Relaxed structures: amorphous As40Sb25Te35

A learned potential made each cell by melting and quenching, and DFT then relaxed it at 0 K.

A cell of the glass, with its volume free (As39Sb25Te34), relaxed in r2SCAN+rVV10:
98
Lattice="14.5731 0 0 0 14.5731 0 0 0 14.5731" pbc="T T T"
Sb 11.189 6.165 0.224
As 14.29 8.556 0.273
Te 8.517 11.154 0.845
Te 5.117 14.198 0.881
Sb 0.828 5.526 0.989
As 3.055 9.203 1.202
Te 9.103 3.638 1.261
Te 4.775 5.764 1.501
As 10.948 14.353 1.512
As 8.473 14.455 1.49
As 11.51 10.689 1.616
As 14.015 10.673 1.692
Te 9.234 7.224 2.021
As 6.328 10.403 1.998
As 1.618 3.273 2.231
As 2.817 11.502 2.242
Te 12.936 5.765 2.412
Sb 12.978 2.169 2.821
As 5.069 12.409 2.786
As 8.457 1.843 3.022
As 4.18 7.891 3.009
Sb 5.842 2.382 3.098
As 11.228 12.55 3.268
As 3.497 4.436 3.404
Sb 11.145 8.734 3.453
As 8.798 12.141 3.739
Te 14.389 14.385 3.664
Te 2.145 6.628 4.112
Te 14.333 9.639 4.103
As 0.234 3.519 4.238
Sb 6.975 8.66 4.447
Sb 2.518 10.322 4.619
Te 4.973 0.391 4.873
As 10.063 3.94 4.918
As 9.277 10.024 4.905
As 11.424 1.85 4.969
As 1.302 1.438 5.135
Te 6.454 4.37 5.069
Te 11.685 5.989 5.619
Te 5.657 10.686 5.916
Te 9.001 13.999 5.895
Te 2.213 12.599 6.255
As 2.801 3.753 6.468
As 12.879 2.929 6.622
Te 7.566 7.17 6.903
Sb 5.075 2.34 7.022
Sb 10.495 11.511 7.077
Sb 4.169 5.944 7.179
As 0.098 1.384 7.343
As 9.24 3.565 7.251
Sb 14.566 11.294 7.479
Te 12.68 13.414 7.513
Sb 6.812 13.486 7.69
Sb 10.169 6.035 7.97
Te 11.814 8.96 7.978
As 14.361 5.333 8.195
As 11.241 2.551 8.414
As 1.354 3.311 8.428
Te 2.374 7.761 8.435
Te 3.436 0.342 8.481
Sb 6.719 9.421 8.573
As 8.377 11.574 8.891
As 7.673 1.193 9.18
Te 5.32 4.555 9.411
Te 12.371 4.58 9.787
Te 0.852 11.971 10.106
As 1.08 6.271 10.175
As 9.61 14.549 10.186
Te 8.493 7.802 10.496
Sb 3.709 2.281 10.587
As 14.355 8.377 10.603
Sb 10.87 9.407 10.555
Te 13.732 1.335 10.835
Te 4.402 10.335 10.826
Sb 12.947 13.131 10.757
Sb 5.712 13.277 10.894
As 6.21 1.301 11.194
Sb 5.018 7.675 11.488
Sb 8.448 12.511 11.471
As 12.326 7.444 11.685
Te 9.221 3.901 11.782
Te 2.188 14.361 12.06
Sb 10.247 1.132 12.562
Sb 1.197 9.381 12.724
Te 2.735 6.996 12.971
Te 8.251 9.443 13.012
Te 14.1 4.586 13.161
Sb 4.139 12.472 13.178
Sb 13.605 1.837 13.62
Te 13.54 12.895 13.623
As 7.911 0.498 13.712
Sb 7.3 3.156 13.673
Te 3.5 3.327 13.807
As 6.332 7.83 13.887
As 12.048 8.586 13.882
As 10.945 13.158 13.946
Te 1.876 1.224 14.474
As 5.075 9.849 14.546

A cell of the glass, with its volume free (As41Sb25Te36), relaxed in r2SCAN+rVV10:
102
Lattice="14.6377 0 0 0 14.6377 0 0 0 14.6377" pbc="T T T"
As 5.76 5.083 0.137
Te 9.954 9.162 0.327
Te 0.995 12.921 0.286
Te 1.805 4.785 0.441
Sb 1.202 1.187 0.518
Sb 6.987 10.04 0.539
As 4.845 7.317 0.773
Te 11.884 13.075 0.78
Sb 8.905 3.465 1.215
Te 4.06 10.591 1.2
As 11.909 6.081 1.317
Te 7.646 12.743 1.321
As 12.646 2.713 1.618
As 10.574 1.428 1.78
As 2.846 6.567 2.049
As 4.44 3.024 2.324
Sb 10.056 11.479 2.293
As 12.899 9.802 2.39
Sb 9.892 7.397 2.564
As 14.521 7.931 2.646
Te 3.615 14.351 2.566
As 14.196 1.074 2.682
As 12.344 4.593 3.215
As 4.559 5.289 3.345
Te 6.727 2.272 3.487
Sb 5.198 12.107 3.519
As 1.389 9.546 3.82
As 14.306 11.363 3.764
Te 0.901 2.993 3.941
Te 7.394 9.653 3.981
As 11.482 8.867 4.224
As 3.329 1.978 4.307
Sb 9.936 1.441 4.438
As 10.202 4.114 4.554
Sb 7.486 4.841 4.584
As 13.31 7.265 4.889
Te 10.492 12.671 4.99
Te 3.571 4.499 5.637
Te 5.123 7.978 5.629
Te 12.393 0.853 5.693
Te 6.912 13.615 5.749
Te 1.172 13.787 5.745
As 8.423 11.264 5.855
Sb 3.47 11.427 5.851
As 0.316 8.805 6.017
As 13.376 10.742 5.997
Te 8.976 7.219 6.402
As 4.47 13.783 6.718
As 13.195 3.11 6.78
As 6.527 1.921 7.026
Sb 10.935 4.993 6.984
As 5.462 10.109 7.102
As 8.941 1.479 7.294
As 6.968 4.38 7.253
Sb 1.077 1.583 7.375
As 14.364 12.497 7.442
Te 3.257 7.045 7.619
Sb 10.042 9.475 7.565
Te 12.832 7.769 8.047
As 9.076 3.683 8.397
Te 3.369 2.695 8.594
Sb 14.524 5.594 8.836
Te 1.6 10.964 8.75
As 12.494 2.096 8.957
As 5.165 13.263 9.032
Sb 4.014 9.246 9.184
Te 8.696 14.498 9.434
Te 8.059 10.296 9.488
As 14.494 0.687 9.585
Sb 5.864 1.197 9.573
Sb 6.667 7.32 9.749
Te 12.013 11.416 9.857
Te 9.361 6.616 10.259
As 13.567 9.246 10.314
Sb 2.776 13.4 10.321
Te 12.628 4.302 10.465
Te 5.811 4.62 10.472
Te 1.334 6.86 10.921
Sb 1.174 2.485 11.147
Te 10.396 1.094 11.301
As 9.131 9.787 11.843
Sb 8.379 4.473 11.891
As 3.607 11.413 11.948
Te 12.102 7.984 12.041
Sb 1.124 10.318 12.002
As 10.55 11.853 11.997
Te 6.936 13.367 12.116
Te 3.384 1.041 12.274
As 6.327 7.925 12.381
Sb 14.218 12.74 12.433
As 6.829 10.6 12.514
Sb 3.82 4.916 12.862
As 3.983 7.655 13.082
Te 13.899 1.92 13.262
Sb 14.333 6.556 13.287
Sb 9.009 14.563 13.588
As 7.615 6.285 13.737
As 12.321 11.143 13.661
Te 10.893 4.567 13.972
Te 7.2 2.083 14.082
Sb 3.81 12.99 14.164
Te 0.831 8.871 14.535

A cell of the glass, with its volume free (As39Sb25Te34), relaxed in r2SCAN+rVV10:
98
Lattice="14.5264 0 0 0 14.5264 0 0 0 14.5264" pbc="T T T"
As 3.2 10.646 0.126
As 11.097 11.036 0.838
Te 7.129 12.611 0.789
Te 1.125 14.209 0.792
As 13.199 5.884 1.072
Sb 14.374 8.251 1.13
As 12.672 2.374 1.405
As 6.01 5.811 1.396
Sb 10.477 8.409 1.357
Te 12.297 14.264 1.432
Te 2.761 2.898 1.514
Te 2.513 7.269 1.55
As 8.372 5.812 2.289
As 9.167 11.741 2.276
Sb 3.392 12.306 2.314
Sb 5.74 3.304 2.416
As 5.937 9.223 2.552
Te 8.693 3.281 2.998
Te 10.116 14.065 3.195
As 5.237 6.977 3.433
Te 0.789 11.805 3.352
Te 6.314 0.363 3.764
As 8.12 9.029 3.785
Te 11.891 10.806 4.078
Sb 13.353 8.241 4.227
Te 4.674 10.691 4.33
As 7.571 6.672 4.489
As 1.306 9.495 4.455
Te 14.351 1.115 4.608
Te 10.76 6.425 4.615
Te 0.725 5.628 4.778
Sb 12.845 3.619 4.89
Sb 2.365 2.284 5.192
Te 5.217 4.154 5.237
Sb 3.863 14.302 5.223
Sb 7.335 2.32 5.641
As 8.46 12.4 5.558
Te 10.805 1.494 5.824
As 7.303 10.186 5.83
As 3.327 7.8 6.285
As 10.667 11.399 6.329
As 0.733 10.396 6.656
As 2.071 5.728 7.036
Sb 13.345 13.665 7.002
Te 13.32 8.57 7.124
As 5.319 0.864 7.185
Te 5.753 7.614 7.243
As 9.302 9.459 7.187
Sb 10.752 6.875 7.399
Te 13.098 4.446 7.621
As 1.62 1.697 7.729
Te 1.6 13.568 7.665
As 8.32 13.288 7.898
As 2.33 9.134 8.141
Te 8.537 5.118 8.228
Sb 11.188 2.481 8.395
As 5.866 13.265 8.354
As 0.834 7.206 8.664
As 3.819 2.029 8.779
Te 12.582 11.593 9.124
As 13.078 0.746 9.156
Sb 5.669 5.768 9.383
Sb 8.948 11.029 9.36
Te 6.215 10.296 9.93
As 11.32 13.71 9.992
As 6.718 2.005 10.163
As 3.511 0.194 10.435
Te 2.92 6.319 10.363
Te 10.696 7.978 10.543
Sb 10.174 5.23 10.641
As 5.931 14.256 10.661
As 3.101 10.975 10.94
Te 9.15 1.667 10.995
Sb 7.126 7.491 11.29
Te 13.848 5.146 11.493
Te 0.768 11.995 11.539
Sb 12.524 2.652 12.051
Sb 5.389 3.378 12.129
Sb 2.566 8.568 12.136
As 3.055 1.895 12.155
Te 8.155 5.121 12.59
As 6.331 10.827 12.581
Te 11.94 13.775 12.605
Te 13.349 8.707 12.949
As 4.182 12.108 12.859
As 8.007 12.668 12.872
Sb 9.969 10.817 12.953
Te 5.034 7.783 13.223
Sb 9.58 0.702 13.675
As 0.164 4.782 13.917
As 11.677 6.888 13.888
As 14.358 2.322 14.042
Sb 2.93 5.165 14.244
Te 8.264 8.859 14.193
Te 6.621 2.029 14.256
Sb 10.744 3.309 14.284
Sb 0.694 11.585 14.349
Sb 3.758 0.606 14.369

A cell of the glass, with its volume free (As41Sb25Te36), relaxed in r2SCAN+rVV10:
102
Lattice="14.7876 0 0 0 14.7876 0 0 0 14.7876" pbc="T T T"
Sb 9.073 9.103 0.218
Te 10.604 13.804 0.215
Te 7.247 12.083 0.696
As 13.482 2.101 0.784
As 5.909 0.667 1.085
Sb 12.887 12.336 1.228
As 14.368 14.675 1.173
Te 12.809 6.014 1.418
As 4.832 11.731 1.536
Te 11.564 9.494 1.595
Te 1.26 11.153 1.673
Sb 9.662 1.082 1.945
Sb 5.378 3.197 1.994
Te 2.176 5.537 2.042
Sb 7.91 6.201 2.034
As 10.996 4.292 2.155
As 4.179 14.064 2.262
Te 5.401 7.118 2.589
As 12.048 2.121 2.767
Te 2.203 1.784 3.111
As 14.535 9.709 3.352
As 0.225 0.093 3.503
Te 7.788 3.687 3.491
As 5.883 10.848 3.604
Sb 0.577 3.989 3.788
As 1.58 12.807 3.753
Sb 10.418 10.467 4.035
As 7.188 12.819 4.224
Te 12.34 12.794 4.323
Te 8.514 7.816 4.395
As 1.547 8.348 4.423
As 5.413 14.463 4.391
As 3.832 10.992 4.991
As 14.606 11.544 5.043
Sb 10.812 6.524 5.322
Te 12.203 9.002 5.646
As 0.102 6.841 5.775
Te 10.619 2.738 5.95
As 1.895 5.104 5.924
Te 4.713 3.124 5.958
As 3.993 6.779 5.959
As 4.348 13.1 6.192
Te 2.074 14.411 6.436
Te 14.327 1.932 6.571
Te 5.254 9.402 6.62
Te 7.754 0.442 7.006
Sb 1.047 9.038 6.984
Sb 7.202 12.418 7.077
As 5.618 5.326 7.252
Sb 8.429 3.696 7.55
Te 9.831 11.305 7.565
As 1.417 3.433 7.739
As 9.405 6.228 7.749
As 3.374 8.092 7.946
Sb 11.44 13.609 7.89
Sb 5.13 1.156 7.97
As 12.794 4.848 7.957
As 12.121 2.466 8.101
As 7.427 7.443 8.371
Te 13.729 12.05 8.619
As 4.071 4.69 9.095
Te 12.264 8.363 9.13
Sb 0.941 14.038 9.082
As 0.095 4.856 9.273
Sb 11.122 5.847 9.806
As 6.722 12.607 9.93
Te 9.615 3.061 10.003
Te 2.748 12.016 9.954
Te 5.805 2.98 10.067
As 6.111 10.133 10.121
As 8.197 8.782 10.325
Sb 8.31 0.307 10.445
As 14.391 2.785 10.541
As 4.626 13.77 10.53
Te 0.83 8.911 10.65
Te 10.901 14.004 10.646
Te 4.233 6.572 10.995
Te 2.14 2.329 11.325
Sb 11.931 10.642 11.46
Sb 13.228 8.062 11.889
As 7.408 7.084 12.015
Te 12.928 3.997 12.31
Sb 14.406 14.54 12.307
As 5.296 10.392 12.386
Te 9.47 10.891 12.851
Sb 2.29 9.576 13.013
As 6.597 12.531 12.993
As 4.342 13.534 13.125
Te 8.02 0.62 13.169
Te 13.855 11.898 13.181
Te 9.79 6.859 13.349
Sb 12.049 1.343 13.405
Sb 3.727 5.279 13.465
As 4.93 1.108 13.613
As 6.412 8.663 13.681
Sb 2.289 2.034 14.157
Te 6.337 4.356 14.335
As 1.385 14.323 14.321
Sb 0.358 5.452 14.63
Te 0.198 8.342 14.579
Sb 4.048 7.859 14.698
Te 9.749 3.209 14.779

A cell of the glass, with its volume free (As39Sb25Te34), relaxed in r2SCAN+rVV10:
98
Lattice="14.4309 0 0 0 14.4309 0 0 0 14.4309" pbc="T T T"
Te 13.31 10.994 0.348
Sb 7.845 11.789 0.309
Sb 8.805 1.868 0.456
Te 14.388 0.647 0.644
As 13.976 7.085 0.716
As 3.145 1.841 0.857
As 3.55 6.931 1.005
As 9.625 9.581 1.468
Te 10.178 13.669 1.572
Sb 7.531 7.872 1.678
As 3.844 9.336 1.692
As 6.259 0.894 1.756
Sb 0.328 4.795 1.831
Te 6.243 4.791 1.79
Sb 1.175 11.905 1.76
As 5.546 12.936 2.046
As 11.182 7.819 2.54
Te 9.798 3.41 2.618
Sb 4.6 2.743 2.889
Sb 11.77 11.573 2.875
Te 1.492 9.377 3.082
Te 2.449 5.915 3.247
As 11.633 1.679 3.484
Te 5.633 8.809 3.64
As 7.458 12.328 3.642
Te 13.998 13.125 3.801
As 12.615 5.259 3.896
As 3.977 12.322 3.915
As 7.619 0.322 4.094
As 12.628 9.082 4.073
As 9.542 7.472 4.381
Te 0.773 2.178 4.592
As 3.573 0.184 4.694
As 12.845 3.163 5.181
As 13.95 6.904 5.244
Te 7.069 3.788 5.285
Sb 9.939 0.969 5.504
As 10.589 5.504 5.477
As 5.873 12.048 5.568
Te 10.517 12.56 5.556
Sb 1.698 11.193 5.741
As 5.835 0.116 5.843
As 10.943 8.971 5.887
As 4.453 3.386 6.262
Sb 3.804 5.99 6.577
As 1.781 2.816 6.919
Te 7.06 6.688 6.91
As 12.041 6.97 6.905
As 13.857 10.213 6.95
Te 2.716 13.795 7.085
Te 0.959 5.329 7.25
Te 3.582 9.585 7.198
Sb 12.761 12.628 7.377
As 8.035 3.146 7.616
Te 8.21 13.871 7.96
Te 11.595 1.73 8.159
Sb 8.439 10.936 8.358
As 4.521 4.31 8.575
Sb 6.221 1.412 8.704
Sb 0.385 1.273 8.804
As 6.934 4.951 8.893
As 2.26 8.211 9.059
Te 6.717 8.43 9.121
Sb 0.461 10.186 9.451
Te 11.093 11.691 9.492
Sb 10.74 8.223 9.717
Te 13.471 3.551 9.843
Te 10.437 5.407 10.009
Sb 10.018 0.383 10.056
Te 3.181 11.999 10.064
Te 2.738 1.397 10.482
As 5.461 13.255 10.727
Sb 7.109 11.082 10.913
Te 7.825 2.148 10.975
Te 13.243 8.524 11.04
Te 0.912 5.453 11.133
Sb 3.876 9.096 11.109
Te 13.765 13.443 11.058
Sb 3.4 4.27 11.799
As 9.013 8.706 11.832
Sb 8.554 6.045 12.045
Sb 1.9 13.626 12.102
Te 9.269 12.307 12.355
Te 4.795 6.603 12.525
Te 11.004 2.115 12.824
As 0.198 2.45 13.083
Sb 12.537 5.895 13.103
Te 1.87 9.749 13.115
Te 5.209 12.79 13.327
Sb 5.24 1.564 13.631
Sb 12.223 13.764 13.737
As 1.645 7.21 13.809
As 10.6 8.692 13.761
As 7.011 3.725 13.992
Te 6.343 9.359 14.001
As 2.033 3.741 14.215
As 12.725 3.493 14.262
As 10.135 6.302 14.259

A cell of the glass, with its volume free (As41Sb25Te36), relaxed in r2SCAN+rVV10:
102
Lattice="14.7082 0 0 0 14.7082 0 0 0 14.7082" pbc="T T T"
As 10.305 8.158 0.081
As 4.196 1.993 0.561
Te 2.094 9.639 1.031
Te 6.616 12.833 1.031
As 9.421 3.754 1.075
Te 9.754 0.024 1.298
Te 14.057 13.384 1.262
Sb 13.797 10.406 1.556
As 2.679 13 1.755
Te 7.926 5.728 1.882
Te 13.33 7.261 1.857
As 2.802 0.797 2.184
Sb 12.218 1.155 2.319
As 5.535 8.252 2.592
As 9.997 8.267 2.55
Te 10.982 10.797 2.614
Sb 0.135 4.001 2.681
Te 7.705 9.709 2.93
Te 2.978 4.174 3
As 2.381 6.754 2.995
As 4.835 12.625 2.968
As 4.954 0.412 3.389
Te 11.108 3.642 3.521
Sb 8.936 13.722 3.835
As 0.043 6.411 3.911
Te 7.063 3.059 4.214
As 4.167 9.564 4.236
As 5.721 6.485 4.3
Te 14.696 10.243 4.278
Te 11.715 14.049 4.431
Sb 0.862 12.897 4.587
Te 0.074 1.923 4.696
As 3.52 7.318 5.126
As 8.318 1.129 5.476
Te 11.199 6.807 5.59
Te 3.873 0.889 5.773
Sb 12.567 3.165 5.918
As 7.093 7.826 5.878
Sb 4.681 3.604 6.037
As 5.861 9.973 6.047
Te 3.229 12.276 5.985
Sb 9.848 9.219 6.226
As 6.619 14.372 6.586
As 1.174 5.387 6.749
Te 12.126 10.769 7.109
Te 14.613 13.94 7.124
Sb 8.502 4.765 7.162
Te 8.768 12.812 7.165
Te 2.03 9.472 7.335
Sb 11.507 13.96 7.522
As 6.223 6.25 7.586
Sb 10.58 2.033 7.751
As 13.761 4.625 7.803
Te 2.28 3.347 7.971
As 12.319 6.624 7.965
As 6.409 3.177 8.133
As 4.559 9.283 8.07
Sb 2.005 12.61 8.706
As 6.222 0.793 8.777
Te 1.679 7.029 8.766
Te 9.201 8.396 8.849
Sb 10.298 5.652 9.501
Te 4.877 11.51 9.504
As 8.482 0.574 9.746
Sb 13.653 9.141 9.784
Sb 7.879 11.239 9.849
Sb 11.195 10.835 9.878
As 5.226 4.365 10.028
As 6.957 6.221 10.009
Te 2.707 0.25 10.142
Te 11.722 2.954 10.163
Sb 14.632 1.071 10.299
Te 11.957 13.593 10.332
As 8.346 2.741 10.939
Te 0.386 3.908 10.91
As 5.646 8.093 11.123
Te 0.435 11.171 11.271
Sb 2.313 9.021 11.638
Te 7.893 13.472 11.604
As 6.027 2.703 11.728
Te 12.908 7.225 11.696
Te 7.635 9.553 12.225
Sb 2.754 4.675 12.407
As 8.233 5.578 12.771
As 0.03 14.672 12.76
As 9.635 2.154 12.959
Te 12.127 11.102 13.221
As 2.732 2.107 13.273
Te 4.729 7.187 13.393
Sb 13.91 3.975 13.545
As 10.292 4.509 13.586
Sb 0.329 8.021 13.595
As 6.428 4.13 13.714
Sb 3.978 10.134 13.726
Sb 12.32 13.936 13.741
Te 3.055 13.126 13.872
Sb 5.481 14.698 13.965
As 0.533 1.779 14.374
As 1.18 5.586 14.38
As 7.972 7.359 14.47
As 7.765 2.258 14.634
Sb 9.726 10.799 14.674
